Relaxed structures: I41/a SrWO4(101) on P-3m1 SrZn2P2(0001)

2 cells of SrWO4(101) on 5 of SrZn2P2(0001), with [11-1] along [1-100]; the film is strained by +4.2% and −2.3% in the plane and −0.5% along its normal. The learned potential PET-MAD placed the film on the substrate, for up to three pairs of terminations. DFT then relaxed up to 6 Å on each side of the interface, with the rest of the substrate held and the rest of the film rigid, and the same atoms of each slab alone.

The interface (64 O, 40 P, 36 Sr, 16 W and 40 Zn atoms), relaxed in r2SCAN+rVV10:
196
Lattice="0 7.0461 0 -10.1701 -3.523 0 0 0 60.48" pbc="T T F"
Zn -8.138 -2.347 6.906
Zn -6.104 1.176 6.906
Zn -2.036 1.176 6.906
Zn -4.07 4.699 6.906
Zn -0.002 4.699 6.906
P -6.105 -1.174 7.253
P -8.139 2.349 7.253
P -4.071 2.349 7.253
P -0.003 2.349 7.253
P -2.037 5.872 7.253
Sr -8.138 0.001 9.32
Sr -4.07 0.001 9.32
Sr -0.002 0.001 9.32
Sr -6.104 3.524 9.32
Sr -2.036 3.524 9.32
P -8.137 -2.349 11.255
P -6.103 1.174 11.255
P -2.035 1.174 11.255
P -4.069 4.697 11.255
P -0.001 4.697 11.255
Zn -6.102 -1.174 11.918
Zn -8.136 2.349 11.918
Zn -4.068 2.349 11.918
Zn 0 2.349 11.918
Zn -2.034 5.872 11.918
Zn -8.136 -2.349 13.761
Zn -6.102 1.174 13.761
Zn -2.034 1.174 13.761
Zn -4.068 4.697 13.761
Zn 0 4.697 13.761
P -6.102 -1.174 14.428
P -8.136 2.349 14.428
P -4.068 2.349 14.428
P 0 2.349 14.428
P -2.034 5.872 14.428
Sr -8.136 0 16.38
Sr -4.068 0 16.38
Sr 0 0 16.38
Sr -6.102 3.523 16.38
Sr -2.034 3.523 16.38
P -8.136 -2.349 18.331
P -6.102 1.174 18.331
P -2.034 1.174 18.331
P -4.068 4.697 18.331
P 0 4.697 18.331
Zn -6.102 -1.174 18.998
Zn -8.136 2.349 18.998
Zn -4.068 2.349 18.998
Zn 0 2.349 18.998
Zn -2.034 5.872 18.998
Zn -8.136 -2.349 20.84
Zn -6.102 1.174 20.84
Zn -2.034 1.174 20.84
Zn -4.068 4.697 20.84
Zn 0 4.697 20.84
P -6.102 -1.174 21.508
P -8.136 2.349 21.508
P -4.068 2.349 21.508
P 0 2.349 21.508
P -2.034 5.872 21.508
Sr -8.136 0 23.459
Sr -4.068 0 23.459
Sr 0 0 23.459
Sr -6.102 3.523 23.459
Sr -2.034 3.523 23.459
P -8.136 -2.349 25.41
P -6.102 1.174 25.41
P -2.034 1.174 25.41
P -4.068 4.697 25.41
P 0 4.697 25.41
Zn -6.102 -1.174 26.077
Zn -8.136 2.349 26.077
Zn -4.068 2.349 26.077
Zn 0 2.349 26.077
Zn -2.034 5.872 26.077
Zn -8.136 -2.349 27.92
Zn -6.102 1.174 27.92
Zn -2.034 1.174 27.92
Zn -4.068 4.697 27.92
Zn 0 4.697 27.92
P -6.097 -1.181 28.604
P -4.066 2.346 28.593
P -8.136 2.353 28.571
P -0.009 2.356 28.576
P -2.035 5.868 28.591
Sr -10.16 -3.488 30.513
Sr -8.167 0.025 30.489
Sr -6.108 3.452 30.547
Sr -4.036 0.017 30.554
Sr -2.054 3.506 30.571
P -0.006 4.792 32.425
P -8.172 -2.396 32.55
P -6.115 1.105 32.562
P -4.091 4.672 32.621
Zn -6.193 -1.232 32.704
P -1.947 1.19 32.7
Zn -10.08 -0.963 33.005
Zn -2.027 5.864 32.969
Zn -8.109 2.284 33.187
Zn -4.075 2.26 33.225
O -9.342 -0.507 35.117
O -4.142 1.681 35.221
O -8.425 2.171 35.328
Sr -9.993 -2.893 35.382
Sr -4.806 -0.868 35.403
O -3.29 4.296 35.991
O -6.203 4.147 36.089
O -1.161 5.83 36.079
W -8.507 0.61 36.219
O -6.836 0.046 36.533
W -3.322 2.61 36.515
O -1.663 1.946 36.668
O -8.686 -2.225 37.372
O -3.579 -0.354 37.432
W -7.039 4.149 37.634
W -2.003 5.846 37.632
O -9.383 0.727 37.769
O -4.271 2.468 38.022
O -7.215 2.501 38.313
O -2.12 4.254 38.462
O -0.952 -0.213 38.687
O -6.042 -1.925 38.759
Sr -5.573 0.531 38.867
Sr -0.44 2.271 38.87
Sr -9.16 2.163 40.023
Sr -4.071 3.934 40.103
O -8.637 -2.419 40.208
O -3.56 -0.648 40.213
O -7.505 0.181 40.555
O -2.42 1.943 40.555
O -5.338 1.912 40.95
O -0.253 3.673 40.95
W -7.636 -1.436 41.309
W -2.551 0.325 41.309
O -6.023 4.894 41.583
O -0.938 6.655 41.583
O -7.809 2.701 42.24
O -2.724 4.463 42.24
W -6.197 1.981 42.515
W -1.112 3.742 42.515
O -8.496 -1.369 42.873
O -3.411 0.393 42.873
O -6.331 0.363 43.268
O -1.246 2.124 43.268
O -5.217 2.962 43.637
O -0.132 4.723 43.637
Sr -9.76 3.656 43.747
Sr -4.675 5.418 43.747
Sr -8.28 0.044 44.972
Sr -3.195 1.806 44.972
O -7.731 2.5 45.074
O -2.646 4.262 45.074
O -6.628 -1.945 45.447
O -1.543 -0.184 45.447
O -9.546 -1.976 45.843
O -4.461 -0.215 45.843
W -6.76 3.483 46.201
W -1.674 5.245 46.201
O -5.146 2.767 46.476
O -0.061 4.529 46.476
O -6.932 0.575 47.133
O -1.847 2.336 47.133
W -5.32 -0.146 47.408
W -0.235 1.616 47.408
O -7.619 3.551 47.766
O -2.534 5.313 47.766
O -5.454 -1.764 48.161
O -0.369 -0.002 48.161
O -9.425 -0.926 48.529
O -4.34 0.835 48.529
Sr -8.883 1.53 48.64
Sr -3.798 3.291 48.64
Sr -7.396 -2.129 49.867
Sr -2.311 -0.367 49.867
O -6.936 0.352 49.986
O -1.851 2.114 49.986
O -5.747 2.956 50.323
O -0.662 4.717 50.323
O -8.671 2.994 50.859
O -3.586 4.756 50.859
W -5.888 1.331 51.053
W -0.803 3.092 51.053
O -9.338 -1.135 51.27
O -4.253 0.626 51.27
O -6.215 -1.741 52.126
O -1.129 0.02 52.126
W -9.596 3.003 52.401
W -4.511 4.764 52.401
O -6.65 1.31 52.642
O -1.565 3.072 52.642
O -9.566 1.385 53.121
O -4.481 3.147 53.121
Sr -8.101 -0.588 53.26
Sr -3.016 1.174 53.26
O -8.901 -2.91 53.571
O -3.816 -1.148 53.571

The strained slab of I41/a SrWO4(101) alone (64 O, 16 Sr and 16 W atoms), relaxed in r2SCAN+rVV10:
96
Lattice="0 7.0461 0 -10.1701 -3.523 0 0 0 32" pbc="T T F"
O -9.161 -0.434 6.797
O -4.075 1.327 6.797
Sr -9.954 -2.764 7.095
Sr -4.869 -1.003 7.095
O -8.49 2.309 7.254
O -3.405 4.07 7.254
O -6.317 4.144 7.708
O -1.232 5.906 7.708
W -8.458 0.689 7.972
W -3.373 2.45 7.972
O -6.756 0.148 8.24
O -1.671 1.91 8.24
O -8.721 -2.216 9.09
O -3.635 -0.454 9.09
W -7.084 4.124 9.294
W -1.998 5.886 9.294
O -9.39 0.69 9.507
O -4.305 2.452 9.506
O -7.225 2.494 10.018
O -2.14 4.256 10.018
O -6.046 -1.942 10.369
O -0.961 -0.18 10.369
Sr -5.572 0.535 10.517
Sr -0.486 2.296 10.517
Sr -9.169 2.163 11.695
Sr -4.085 3.925 11.695
O -8.649 -2.415 11.861
O -3.564 -0.653 11.861
O -7.52 0.188 12.204
O -2.435 1.949 12.204
O -5.353 1.918 12.6
O -0.268 3.68 12.6
W -7.652 -1.43 12.958
W -2.567 0.332 12.958
O -6.038 4.9 13.232
O -0.953 6.662 13.232
O -7.824 2.708 13.89
O -2.739 4.469 13.89
W -6.212 1.987 14.165
W -1.127 3.749 14.165
O -8.512 -1.362 14.523
O -3.427 0.399 14.523
O -6.346 0.369 14.918
O -1.261 2.131 14.918
O -5.233 2.968 15.286
O -0.147 4.73 15.286
Sr -9.776 -3.383 15.397
Sr -4.691 -1.622 15.397
Sr -8.295 0.051 16.621
Sr -3.21 1.812 16.621
O -7.746 2.507 16.724
O -2.661 4.268 16.724
O -6.643 -1.939 17.097
O -1.558 -0.177 17.097
O -9.562 -1.97 17.492
O -4.476 -0.208 17.492
W -6.775 3.49 17.851
W -1.69 5.252 17.851
O -5.161 2.774 18.125
O -0.076 4.535 18.125
O -6.947 0.581 18.782
O -1.863 2.343 18.782
W -5.335 -0.139 19.057
W -0.25 1.622 19.057
O -7.635 3.558 19.416
O -2.55 5.319 19.416
O -5.469 -1.757 19.81
O -0.384 0.005 19.81
O -9.441 -0.92 20.179
O -4.356 0.842 20.179
Sr -8.899 1.536 20.289
Sr -3.814 3.298 20.289
Sr -7.411 -2.122 21.516
Sr -2.326 -0.361 21.516
O -6.951 0.359 21.636
O -1.866 2.12 21.636
O -5.762 2.962 21.973
O -0.677 4.724 21.973
O -8.687 3.001 22.509
O -3.601 4.762 22.509
W -5.904 1.337 22.703
W -0.819 3.099 22.703
O -9.353 -1.129 22.919
O -4.268 0.633 22.919
O -6.23 -1.735 23.776
O -1.145 0.027 23.776
W -9.612 3.009 24.051
W -4.527 4.771 24.051
O -6.665 1.317 24.291
O -1.58 3.078 24.291
O -9.582 1.392 24.771
O -4.497 3.153 24.771
Sr -8.116 -0.581 24.91
Sr -3.031 1.18 24.91
O -8.916 -2.903 25.221
O -3.831 -1.142 25.221
